Relaxed structures: F-43m SiC(110) on Fm-3m K2Se(110)

3 cells of SiC(110) on 1 of K2Se(110), with [1-1-2] along [1-10]; the film is strained by +1.3% and +1.3% in the plane and −0.3% along its normal. The learned potential PET-MAD placed the film on the substrate, for up to three pairs of terminations. DFT then relaxed up to 6 Å on each side of the interface, with the rest of the substrate held and the rest of the film rigid, and the same atoms of each slab alone.

The interface (36 C, 14 K, 7 Se and 36 Si atoms), relaxed in r2SCAN+rVV10:
93
Lattice="5.3996 0 0 0 7.6361 0 0 0 50.4" pbc="T T F"
K 2.695 1.771 7.584
K 2.695 5.866 7.581
Se 5.392 7.634 7.722
Se 2.693 3.818 10.179
K 5.395 1.921 10.294
K 5.396 5.715 10.298
Se 0 0 12.945
K 2.7 1.909 12.945
K 2.7 5.727 12.945
K 0 1.909 15.645
Se 2.7 3.818 15.645
K 0 5.727 15.645
Se 0 0 18.345
K 2.7 1.909 18.345
K 2.7 5.727 18.345
Se 2.702 3.813 20.982
K 5.379 5.68 21.009
K 0.017 1.962 21.053
K 2.603 5.967 23.403
Se 0.036 0.049 23.673
K 2.848 1.998 23.881
Si 4.863 0.454 25.974
C 4.929 2.311 26.023
C 1.389 4.84 26.047
C 3.163 7.377 26.032
Si 1.09 3.101 26.325
Si 2.958 5.646 26.375
Si 2.225 0.397 27.489
C 2.244 2.295 27.526
Si 4.023 2.948 27.505
Si 0.43 5.529 27.502
C 0.442 7.411 27.483
C 4.069 4.841 27.574
Si 4.922 0.412 29.05
C 4.917 2.318 29.079
Si 1.31 2.964 29.101
C 1.325 4.874 29.083
Si 3.12 5.514 29.123
C 3.122 7.417 29.08
Si 2.223 0.41 30.609
C 2.229 2.316 30.614
Si 4.025 2.949 30.613
C 4.035 4.856 30.625
Si 0.426 5.508 30.615
C 0.426 7.41 30.6
Si 4.922 0.412 32.148
C 4.928 2.318 32.148
Si 1.323 2.957 32.148
C 1.328 4.863 32.148
Si 3.123 5.503 32.148
C 3.128 7.409 32.148
Si 2.223 0.412 33.682
C 2.228 2.318 33.682
Si 4.022 2.957 33.682
C 4.028 4.863 33.682
Si 0.423 5.503 33.682
C 0.428 7.409 33.682
Si 4.922 0.412 35.216
C 4.928 2.318 35.216
Si 1.323 2.957 35.216
C 1.328 4.863 35.216
Si 3.123 5.503 35.216
C 3.128 7.409 35.216
Si 2.223 0.412 36.75
C 2.228 2.318 36.75
Si 4.022 2.957 36.75
C 4.028 4.863 36.75
Si 0.423 5.503 36.75
C 0.428 7.409 36.75
Si 4.925 0.41 38.283
C 4.931 2.315 38.28
Si 1.325 2.955 38.283
C 1.331 4.86 38.28
Si 3.125 5.5 38.283
C 3.131 7.405 38.28
Si 2.219 0.413 39.792
C 2.224 2.319 39.817
Si 4.019 2.958 39.792
C 4.024 4.864 39.817
Si 0.419 5.503 39.792
C 0.424 7.409 39.817
Si 4.923 0.412 41.393
C 4.953 2.3 41.364
Si 1.323 2.957 41.393
C 1.353 4.845 41.364
Si 3.123 5.502 41.393
C 3.153 7.391 41.364
Si 2.038 0.543 42.613
Si 3.838 3.088 42.613
Si 0.239 5.633 42.613
C 2.275 2.285 42.836
C 4.074 4.83 42.836
C 0.475 7.376 42.836

The strained slab of F-43m SiC(110) alone (36 C and 36 Si atoms), relaxed in r2SCAN+rVV10:
72
Lattice="5.3996 0 0 0 7.6361 0 0 0 30.24" pbc="T T F"
C 4.972 2.283 6.718
C 1.372 4.829 6.719
C 3.172 7.374 6.719
Si 4.755 0.527 6.931
Si 1.156 3.073 6.931
Si 2.956 5.618 6.931
Si 2.227 0.406 8.163
C 2.255 2.296 8.198
Si 4.027 2.951 8.163
C 4.056 4.84 8.198
Si 0.428 5.497 8.163
C 0.456 7.386 8.198
Si 4.918 0.413 9.763
C 4.92 2.319 9.751
Si 1.317 2.958 9.764
C 1.321 4.865 9.751
Si 3.117 5.504 9.764
C 3.121 7.41 9.751
Si 2.226 0.406 11.281
C 2.231 2.311 11.285
Si 4.026 2.951 11.281
C 4.031 4.856 11.285
Si 0.427 5.496 11.281
C 0.431 7.402 11.285
Si 4.923 0.407 12.819
C 4.928 2.313 12.819
Si 1.323 2.953 12.819
C 1.328 4.859 12.819
Si 3.123 5.498 12.819
C 3.128 7.404 12.819
Si 2.223 0.407 14.353
C 2.228 2.313 14.353
Si 4.023 2.953 14.353
C 4.028 4.859 14.353
Si 0.423 5.498 14.353
C 0.428 7.404 14.353
Si 4.923 0.407 15.887
C 4.928 2.313 15.887
Si 1.323 2.953 15.887
C 1.328 4.859 15.887
Si 3.123 5.498 15.887
C 3.128 7.404 15.887
Si 2.223 0.407 17.421
C 2.228 2.313 17.421
Si 4.023 2.953 17.421
C 4.028 4.859 17.421
Si 0.423 5.498 17.421
C 0.428 7.404 17.421
Si 4.925 0.405 18.953
C 4.931 2.31 18.951
Si 1.325 2.95 18.953
C 1.331 4.855 18.951
Si 3.125 5.496 18.953
C 3.131 7.401 18.951
Si 2.22 0.408 20.463
C 2.224 2.314 20.488
Si 4.019 2.954 20.463
C 4.024 4.859 20.488
Si 0.42 5.499 20.463
C 0.424 7.405 20.488
C 4.953 2.295 22.034
C 1.353 4.841 22.034
C 3.153 7.386 22.034
Si 4.923 0.407 22.064
Si 1.324 2.953 22.064
Si 3.123 5.498 22.064
Si 2.039 0.538 23.283
Si 3.839 3.083 23.283
Si 0.239 5.629 23.283
C 2.275 2.28 23.507
C 4.075 4.826 23.507
C 0.475 7.371 23.507
